Relaxed structures: Pmc21 AlGaN2(010) [wurtzite (10-10)] on Fm-3m MgS(100)

5 cells of AlGaN2(010) on 6 of MgS(100), with [001] along [001]; the film is strained by +1.8% and −1.1% in the plane and +0.0% along its normal. The learned potential PET-MAD placed the film on the substrate, for up to three pairs of terminations. DFT then relaxed up to 6 Å on each side of the interface, with the rest of the substrate held and the rest of the film rigid, and the same atoms of each slab alone.

The interface (40 Al, 40 Ga, 42 Mg, 80 N and 42 S atoms), relaxed in r2SCAN+rVV10:
244
Lattice="3.6629 3.6629 0 -10.9889 10.9889 0 0 0 51.84" pbc="T T F"
S -1.833 5.491 6.773
S 1.83 5.491 6.773
S -5.496 9.153 6.773
S -1.833 9.153 6.773
S -9.159 12.816 6.773
S -5.496 12.816 6.773
Mg -0.003 3.662 6.956
Mg 3.66 3.662 6.956
Mg -3.666 7.325 6.956
Mg -0.003 7.325 6.956
Mg -7.329 10.988 6.956
Mg -3.666 10.988 6.956
Mg 1.831 1.831 9.384
Mg -1.832 5.493 9.384
Mg 1.831 5.493 9.384
Mg -5.495 9.156 9.384
Mg -1.832 9.156 9.384
Mg -5.495 12.819 9.384
S -0.001 3.66 9.464
S -3.664 7.323 9.464
S -0.001 7.323 9.464
S -7.327 10.986 9.464
S -3.664 10.986 9.464
S -7.327 14.649 9.464
Mg 0 0 12.028
S -1.831 1.831 12.028
S 1.831 1.831 12.028
Mg -3.663 3.663 12.028
Mg 0 3.663 12.028
S -5.494 5.494 12.028
S -1.831 5.494 12.028
Mg -7.326 7.326 12.028
Mg -3.663 7.326 12.028
S -9.157 9.157 12.028
S -5.494 9.157 12.028
Mg -7.326 10.989 12.028
S 0 0 14.618
Mg -1.831 1.831 14.618
Mg 1.831 1.831 14.618
S -3.663 3.663 14.618
S 0 3.663 14.618
Mg -5.494 5.494 14.618
Mg -1.831 5.494 14.618
S -7.326 7.326 14.618
S -3.663 7.326 14.618
Mg -9.157 9.157 14.618
Mg -5.494 9.157 14.618
S -7.326 10.989 14.618
Mg 0 0 17.208
S -1.831 1.831 17.208
S 1.831 1.831 17.208
Mg -3.663 3.663 17.208
Mg 0 3.663 17.208
S -5.494 5.494 17.208
S -1.831 5.494 17.208
Mg -7.326 7.326 17.208
Mg -3.663 7.326 17.208
S -9.157 9.157 17.208
S -5.494 9.157 17.208
Mg -7.326 10.989 17.208
Mg 1.83 1.843 19.712
Mg -1.828 5.497 19.681
Mg -5.484 9.157 19.712
S 0 0.008 19.831
S -3.662 3.665 19.773
S -0.008 3.669 19.809
S -7.317 7.326 19.831
S -3.656 7.319 19.811
S -7.317 10.999 19.83
Mg 1.816 5.507 19.862
Mg -1.819 9.143 19.862
Mg -9.148 9.167 19.898
Mg -0.035 3.659 22.249
Mg -3.669 7.296 22.251
Mg -7.321 10.996 22.278
S 1.785 5.52 22.367
S -1.806 9.115 22.369
S -9.141 9.172 22.405
S 1.755 1.869 22.927
S -5.46 9.085 22.924
Mg -0.107 0.117 23.105
Mg -7.22 7.23 23.1
S -1.847 5.465 23.191
Mg -0.022 7.312 23.553
Ga 1.794 2.506 25.244
N 3.137 3.866 25.203
Ga -4.843 9.145 25.244
N -3.483 10.487 25.202
N 0.844 6.147 25.318
N -1.204 8.195 25.321
Ga -0.467 4.816 25.421
Ga -2.534 6.89 25.44
N -5.713 12.628 25.471
Ga -6.984 11.357 25.632
Al -1.242 1.748 25.998
Al -5.604 6.11 26.001
N 0.131 3.107 26.069
N -4.246 7.484 26.074
Al -7.809 8.301 26.134
Al -10.039 10.531 26.137
N -6.448 9.642 26.213
N -8.699 11.891 26.216
Al -3.413 3.937 26.29
N -2.076 5.274 26.34
N 1.977 4.937 27.85
Al 0.63 3.585 27.912
Al -3.768 7.982 27.917
N -2.416 9.329 27.851
N -4.605 11.498 27.944
N -6.843 13.735 27.946
N -0.235 7.117 28.028
Al -5.949 10.156 27.994
Al -8.184 12.391 27.995
Al -1.568 5.782 28.061
Ga -0.132 0.662 28.843
N 1.266 2.063 28.826
N -0.889 4.222 28.841
N -3.128 6.462 28.841
Ga -6.691 7.221 28.844
N -5.289 8.618 28.827
Ga -8.91 9.431 28.842
N -7.503 10.837 28.828
Ga -2.285 2.823 28.861
Ga -4.528 5.067 28.861
Ga 1.725 2.482 30.683
N 3.121 3.882 30.707
Ga -0.473 4.68 30.683
N 0.923 6.08 30.707
Ga -2.671 6.878 30.683
N -1.275 8.278 30.707
Ga -4.868 9.075 30.683
N -3.473 10.476 30.707
Ga -7.066 11.273 30.683
N -5.67 12.673 30.707
Al -1.208 1.749 31.586
N 0.141 3.092 31.627
Al -3.406 3.947 31.586
N -2.057 5.29 31.627
Al -5.604 6.145 31.586
N -4.255 7.488 31.627
Al -7.802 8.342 31.586
N -6.453 9.685 31.627
Al -10 10.54 31.586
N -8.65 11.883 31.627
N 1.972 4.922 33.344
N -0.225 7.12 33.344
N -2.423 9.318 33.344
N -4.621 11.516 33.344
N -6.819 13.713 33.344
Al 0.622 3.58 33.386
Al -1.576 5.777 33.386
Al -3.774 7.975 33.386
Al -5.972 10.173 33.386
Al -8.169 12.371 33.386
Ga -0.107 0.649 34.289
N 1.288 2.05 34.265
Ga -2.305 2.847 34.289
N -0.909 4.248 34.265
Ga -4.502 5.045 34.289
N -3.107 6.446 34.265
Ga -6.7 7.243 34.289
N -5.305 8.644 34.265
Ga -8.898 9.441 34.289
N -7.503 10.841 34.265
Ga 1.725 2.482 36.117
N 3.121 3.882 36.142
Ga -0.473 4.68 36.117
N 0.923 6.08 36.142
Ga -2.671 6.878 36.117
N -1.275 8.278 36.142
Ga -4.868 9.075 36.117
N -3.473 10.476 36.142
Ga -7.066 11.273 36.117
N -5.67 12.673 36.142
Al -1.208 1.749 37.02
Al -3.406 3.947 37.02
Al -5.604 6.145 37.02
Al -7.802 8.342 37.02
Al -10 10.54 37.02
N 0.141 3.092 37.061
N -2.057 5.29 37.061
N -4.255 7.488 37.061
N -6.453 9.685 37.061
N -8.65 11.883 37.061
Al 0.622 3.58 38.82
N 1.972 4.922 38.778
Al -1.576 5.777 38.82
N -0.225 7.12 38.778
Al -3.774 7.975 38.82
N -2.423 9.318 38.778
Al -5.972 10.173 38.82
N -4.621 11.516 38.778
Al -8.169 12.371 38.82
N -6.819 13.713 38.778
Ga -0.107 0.649 39.724
N 1.288 2.05 39.699
Ga -2.305 2.847 39.724
N -0.909 4.248 39.699
Ga -4.502 5.045 39.724
N -3.107 6.446 39.699
Ga -6.7 7.243 39.724
N -5.305 8.644 39.699
Ga -8.898 9.441 39.724
N -7.503 10.841 39.699
Ga 1.713 2.471 41.559
N 3.117 3.874 41.575
Ga -0.485 4.669 41.559
N 0.919 6.071 41.575
Ga -2.682 6.867 41.559
N -1.279 8.269 41.575
Ga -4.88 9.065 41.559
N -3.476 10.467 41.575
Ga -7.078 11.262 41.559
N -5.674 12.665 41.575
Al -1.196 1.758 42.405
Al -3.394 3.955 42.405
Al -5.592 6.153 42.405
Al -7.79 8.351 42.405
Al -9.987 10.549 42.405
N 0.144 3.099 42.491
N -2.054 5.297 42.491
N -4.252 7.495 42.491
N -6.449 9.693 42.491
N -8.647 11.891 42.491
N 1.967 4.917 44.222
N -0.231 7.115 44.222
N -2.429 9.313 44.222
N -4.627 11.511 44.222
N -6.824 13.708 44.222
Al 0.617 3.57 44.327
Al -1.581 5.768 44.327
Al -3.779 7.965 44.327
Al -5.976 10.163 44.327
Al -8.174 12.361 44.327
Ga 0.023 0.776 44.873
Ga -2.175 2.974 44.873
Ga -4.373 5.171 44.873
Ga -6.571 7.369 44.873
Ga -8.768 9.567 44.873
N 1.291 2.046 45.088
N -0.907 4.244 45.088
N -3.105 6.442 45.088
N -5.303 8.639 45.088
N -7.5 10.837 45.088

The strained slab of Pmc21 AlGaN2(010) [wurtzite (10-10)] alone (40 Al, 40 Ga and 80 N atoms), relaxed in r2SCAN+rVV10:
160
Lattice="3.6629 3.6629 0 -10.9889 10.9889 0 0 0 33.6" pbc="T T F"
N 3.108 3.868 6.915
N 0.911 6.065 6.915
N -1.287 8.263 6.915
N -3.485 10.461 6.915
N -5.683 12.659 6.915
Ga 1.839 2.598 7.118
Ga -0.359 4.796 7.119
Ga -2.556 6.994 7.118
Ga -4.754 9.192 7.119
Ga -6.952 11.389 7.118
Al -1.226 1.731 7.669
Al -3.424 3.929 7.669
Al -5.621 6.127 7.669
Al -7.819 8.325 7.669
Al -10.017 10.522 7.669
N 0.125 3.082 7.777
N -2.073 5.28 7.777
N -4.27 7.478 7.777
N -6.468 9.675 7.777
N -8.666 11.873 7.777
N 1.971 4.93 9.515
N -0.226 7.127 9.515
N -2.424 9.325 9.515
N -4.622 11.523 9.515
N -6.819 13.72 9.515
Al 0.63 3.587 9.591
Al -1.568 5.784 9.591
Al -3.766 7.982 9.591
Al -5.964 10.18 9.591
Al -8.162 12.378 9.591
Ga -0.12 0.64 10.441
N 1.283 2.042 10.43
Ga -2.318 2.838 10.441
N -0.915 4.24 10.43
Ga -4.516 5.036 10.441
N -3.112 6.438 10.43
Ga -6.713 7.234 10.441
N -5.31 8.636 10.43
Ga -8.911 9.431 10.441
N -7.508 10.834 10.43
Ga 1.721 2.481 12.28
N 3.117 3.881 12.305
Ga -0.476 4.679 12.28
N 0.92 6.079 12.305
Ga -2.674 6.877 12.28
N -1.278 8.277 12.305
Ga -4.872 9.074 12.28
N -3.476 10.474 12.305
Ga -7.07 11.272 12.28
N -5.674 12.672 12.305
Al -1.212 1.748 13.184
N 0.137 3.091 13.225
Al -3.41 3.946 13.184
N -2.06 5.289 13.225
Al -5.607 6.144 13.184
N -4.258 7.486 13.225
Al -7.805 8.341 13.184
N -6.456 9.684 13.225
Al -10.003 10.539 13.184
N -8.654 11.882 13.225
N 1.969 4.921 14.941
N -0.229 7.119 14.941
N -2.426 9.317 14.941
N -4.624 11.514 14.941
N -6.822 13.712 14.941
Al 0.618 3.578 14.983
Al -1.579 5.776 14.983
Al -3.777 7.974 14.983
Al -5.975 10.172 14.983
Al -8.173 12.37 14.983
Ga -0.11 0.648 15.887
N 1.285 2.049 15.862
Ga -2.308 2.846 15.887
N -0.913 4.247 15.862
Ga -4.506 5.044 15.887
N -3.111 6.445 15.862
Ga -6.704 7.242 15.887
N -5.308 8.643 15.862
Ga -8.901 9.439 15.887
N -7.506 10.84 15.862
Ga 1.721 2.481 17.714
N 3.117 3.881 17.739
Ga -0.476 4.679 17.714
N 0.92 6.079 17.739
Ga -2.674 6.877 17.714
N -1.278 8.277 17.739
Ga -4.872 9.074 17.714
N -3.476 10.474 17.739
Ga -7.07 11.272 17.714
N -5.674 12.672 17.739
Al -1.212 1.748 18.618
Al -3.41 3.946 18.618
Al -5.607 6.144 18.618
Al -7.805 8.341 18.618
Al -10.003 10.539 18.618
N 0.137 3.091 18.659
N -2.06 5.289 18.659
N -4.258 7.486 18.659
N -6.456 9.684 18.659
N -8.654 11.882 18.659
Al 0.618 3.578 20.417
N 1.969 4.921 20.376
Al -1.579 5.776 20.417
N -0.229 7.119 20.376
Al -3.777 7.974 20.417
N -2.426 9.317 20.376
Al -5.975 10.172 20.417
N -4.624 11.514 20.376
Al -8.173 12.37 20.417
N -6.822 13.712 20.376
Ga -0.11 0.648 21.321
N 1.285 2.049 21.296
Ga -2.308 2.846 21.321
N -0.913 4.247 21.296
Ga -4.506 5.044 21.321
N -3.111 6.445 21.296
Ga -6.704 7.242 21.321
N -5.308 8.643 21.296
Ga -8.901 9.439 21.321
N -7.506 10.84 21.296
Ga 1.71 2.47 23.156
N 3.114 3.872 23.173
Ga -0.488 4.668 23.156
N 0.916 6.07 23.173
Ga -2.686 6.866 23.156
N -1.282 8.268 23.173
Ga -4.883 9.063 23.156
N -3.48 10.466 23.173
Ga -7.081 11.261 23.156
N -5.677 12.664 23.173
Al -1.2 1.756 24.003
Al -3.397 3.954 24.003
Al -5.595 6.152 24.003
Al -7.793 8.35 24.003
Al -9.991 10.548 24.003
N 0.14 3.098 24.089
N -2.057 5.296 24.089
N -4.255 7.494 24.089
N -6.453 9.692 24.089
N -8.651 11.889 24.089
N 1.963 4.916 25.82
N -0.234 7.114 25.82
N -2.432 9.312 25.82
N -4.63 11.51 25.82
N -6.827 13.707 25.82
Al 0.614 3.569 25.925
Al -1.584 5.766 25.925
Al -3.782 7.964 25.925
Al -5.98 10.162 25.925
Al -8.177 12.36 25.925
Ga 0.019 0.775 26.47
Ga -2.178 2.972 26.47
Ga -4.376 5.17 26.47
Ga -6.574 7.368 26.47
Ga -8.772 9.566 26.47
N 1.287 2.045 26.686
N -0.91 4.243 26.686
N -3.108 6.44 26.686
N -5.306 8.638 26.686
N -7.504 10.836 26.686
